Relaxed structures from a DFT study of Bi on Si's site next to C on Si's site in Si (Fd-3m)

They can include metastable forms, forms that only their symmetry keeps from distorting, and reference structures, such as a clean host or a free molecule. Many lattices were held, and may come from another functional. Learned potentials proposed many of the starting structures, and made any amorphous part.

A supercell with the defect (1 Bi, 1 C and 214 Si atoms, charge -1), relaxed in r2SCAN:
216
Lattice="16.3327 0 0 0 0 16.3327 0 -16.3327 0" pbc="T T T"
Si 11.585 -15.658 0.671
Si 6.118 -15.645 0.69
Si 14.406 -13.036 0.688
Si 3.421 -12.912 0.716
Si 8.851 -12.932 0.682
Si 0.688 -10.215 0.69
Si 6.128 -10.205 0.69
Si 11.606 -10.244 0.684
Si 3.401 -7.482 0.682
Si 8.836 -7.497 0.686
Si 14.292 -7.488 0.681
Si 11.543 -4.79 0.671
Si 0.675 -4.748 0.671
Si 6.089 -4.727 0.684
Si 14.176 -2.157 0.731
Si 8.844 -2.04 0.681
Si 3.297 -1.927 0.688
C 1.092 -15.242 1.114
Si 15.978 -14.38 1.959
Si 10.221 -14.297 2.034
Si 7.501 -11.56 2.046
Si 12.999 -11.635 2.024
Si 10.231 -8.861 2.035
Si 4.773 -8.832 2.046
Si 15.657 -8.849 2.041
Si 2.036 -6.112 2.034
Si 7.472 -6.102 2.035
Si 12.933 -6.121 2.037
Si 10.212 -3.399 2.037
Si 15.652 -3.396 2.05
Si 4.698 -3.334 2.025
Si 7.484 -0.676 2.041
Si 1.953 -0.355 1.959
Si 4.79 -14.265 2.068
Si 2.068 -11.543 2.068
Si 12.937 -0.681 2.05
Si 14.407 -15.641 3.308
Si 0.692 -1.926 3.308
Si 8.851 -15.65 3.401
Si 3.426 -15.619 3.423
Si 0.714 -12.907 3.423
Si 6.151 -12.914 3.419
Si 11.595 -12.942 3.392
Si 3.419 -10.182 3.419
Si 8.864 -10.205 3.405
Si 14.302 -10.223 3.396
Si 0.682 -7.482 3.401
Si 6.128 -7.469 3.405
Si 11.575 -7.487 3.399
Si 8.846 -4.758 3.399
Si 14.299 -4.764 3.406
Si 3.391 -4.738 3.392
Si 6.11 -2.031 3.396
Si 11.569 -2.034 3.407
Si 12.998 -14.304 4.702
Si 2.029 -3.335 4.702
Si 2.069 -14.264 4.785
Si 7.5 -14.287 4.772
Si 4.773 -11.559 4.773
Si 10.228 -11.576 4.756
Si 15.667 -11.559 4.77
Si 12.937 -8.857 4.75
Si 2.046 -8.833 4.772
Si 7.49 -8.842 4.762
Si 4.757 -6.105 4.756
Si 10.208 -6.125 4.756
Si 15.654 -6.123 4.764
Si 7.476 -3.396 4.751
Si 12.933 -3.4 4.761
Si 4.774 -0.666 4.77
Si 10.209 -0.679 4.764
Si 15.656 -0.676 4.756
Si 0.69 -15.643 6.118
Si 6.129 -15.646 6.13
Si 11.605 -15.648 6.091
Si 8.862 -12.928 6.127
Si 14.303 -12.934 6.112
Si 0.687 -10.204 6.13
Si 6.13 -10.202 6.131
Si 11.576 -10.21 6.122
Si 3.405 -7.471 6.127
Si 8.849 -7.484 6.124
Si 14.296 -7.494 6.117
Si 6.123 -4.757 6.122
Si 11.568 -4.765 6.117
Si 0.685 -4.728 6.091
Si 3.399 -2.029 6.112
Si 8.839 -2.037 6.117
Si 14.295 -2.038 6.12
Si 3.418 -12.915 6.15
Si 4.772 -14.286 7.5
Si 10.228 -14.296 7.472
Si 15.658 -14.291 7.483
Si 2.047 -11.56 7.5
Si 7.49 -11.571 7.49
Si 12.937 -11.579 7.477
Si 15.654 -8.851 7.48
Si 4.762 -8.843 7.49
Si 10.209 -8.849 7.483
Si 2.037 -6.105 7.472
Si 7.483 -6.123 7.483
Si 12.928 -6.134 7.471
Si 4.754 -3.396 7.477
Si 10.199 -3.405 7.472
Si 15.653 -3.399 7.479
Si 2.042 -0.675 7.483
Si 7.481 -0.679 7.48
Si 12.933 -0.679 7.479
Si 14.292 -15.652 8.845
Si 8.831 -15.648 8.833
Si 11.574 -12.933 8.845
Si 8.848 -10.209 8.848
Si 14.294 -10.212 8.84
Si 0.684 -7.502 8.833
Si 6.124 -7.484 8.848
Si 11.569 -7.488 8.843
Si 3.399 -4.759 8.845
Si 8.844 -4.764 8.843
Si 14.291 -4.776 8.828
Si 0.681 -2.04 8.845
Si 6.121 -2.038 8.84
Si 11.557 -2.042 8.828
Si 3.401 -15.651 8.851
Si 0.682 -12.932 8.851
Si 6.126 -12.928 8.863
Si 3.404 -10.207 8.863
Si 2.034 -14.299 10.222
Si 7.47 -14.297 10.229
Si 12.931 -14.294 10.209
Si 4.755 -11.578 10.229
Si 10.207 -11.575 10.207
Si 15.653 -11.566 10.206
Si 2.036 -8.863 10.229
Si 12.927 -8.857 10.2
Si 7.483 -8.85 10.209
Si 15.65 -6.152 10.178
Si 4.758 -6.125 10.207
Si 10.205 -6.128 10.203
Si 2.039 -3.401 10.209
Si 7.476 -3.405 10.2
Si 12.918 -3.415 10.181
Si 4.767 -0.68 10.206
Si 10.181 -0.682 10.178
Si 15.652 -0.681 10.207
Si 11.534 -15.662 11.534
Si 0.671 -4.798 11.534
Si 14.275 -2.058 11.541
Si 0.672 -15.661 11.589
Si 6.088 -15.65 11.607
Si 3.389 -12.943 11.598
Si 8.844 -12.934 11.574
Si 14.296 -12.923 11.565
Si 0.683 -10.245 11.607
Si 6.122 -10.211 11.576
Si 11.568 -10.214 11.568
Si 3.399 -7.488 11.574
Si 8.844 -7.489 11.568
Si 14.292 -7.502 11.558
Si 6.119 -4.765 11.568
Si 11.564 -4.768 11.564
Si 3.41 -2.037 11.565
Si 8.831 -2.041 11.558
Si 10.21 -14.294 12.93
Si 15.641 -14.278 12.932
Si 7.476 -11.581 12.936
Si 12.932 -11.57 12.931
Si 4.752 -8.857 12.937
Si 10.2 -8.858 12.926
Si 15.653 -8.854 12.933
Si 2.038 -6.122 12.93
Si 7.474 -6.134 12.927
Si 12.92 -6.148 12.919
Si 15.621 -3.462 12.87
Si 4.763 -3.401 12.931
Si 10.185 -3.413 12.919
Si 2.054 -0.691 12.932
Si 7.479 -0.68 12.933
Si 12.87 -0.712 12.87
Si 4.695 -14.31 13.001
Si 2.022 -11.638 13.001
Si 14.141 -15.597 14.144
Si 0.735 -2.191 14.145
Si 8.845 -15.652 14.292
Si 6.109 -12.937 14.303
Si 11.565 -12.923 14.295
Si 3.395 -10.225 14.303
Si 8.839 -10.213 14.295
Si 14.295 -10.215 14.296
Si 0.681 -7.488 14.292
Si 6.119 -7.495 14.296
Si 11.559 -7.503 14.29
Si 3.409 -4.768 14.295
Si 8.83 -4.774 14.29
Si 14.278 -4.79 14.278
Si 11.543 -2.055 14.278
Si 6.118 -2.038 14.295
Si 3.296 -15.651 14.414
Si 0.682 -13.037 14.414
Si 12.929 -14.279 15.639
Si 10.186 -6.147 15.647
Si 2.054 -3.403 15.639
Si 12.888 -3.445 15.625
Si 7.484 -14.292 15.657
Si 4.768 -11.565 15.667
Si 10.207 -11.566 15.652
Si 15.654 -11.579 15.659
Si 7.482 -8.851 15.654
Si 12.934 -8.853 15.652
Si 2.041 -8.849 15.657
Si 4.767 -6.125 15.652
Si 15.652 -6.126 15.651
Si 7.479 -3.399 15.652
Si 4.754 -0.679 15.658
Si 10.207 -0.681 15.651
Bi 15.823 -0.508 15.775
Si 1.947 -14.386 15.984
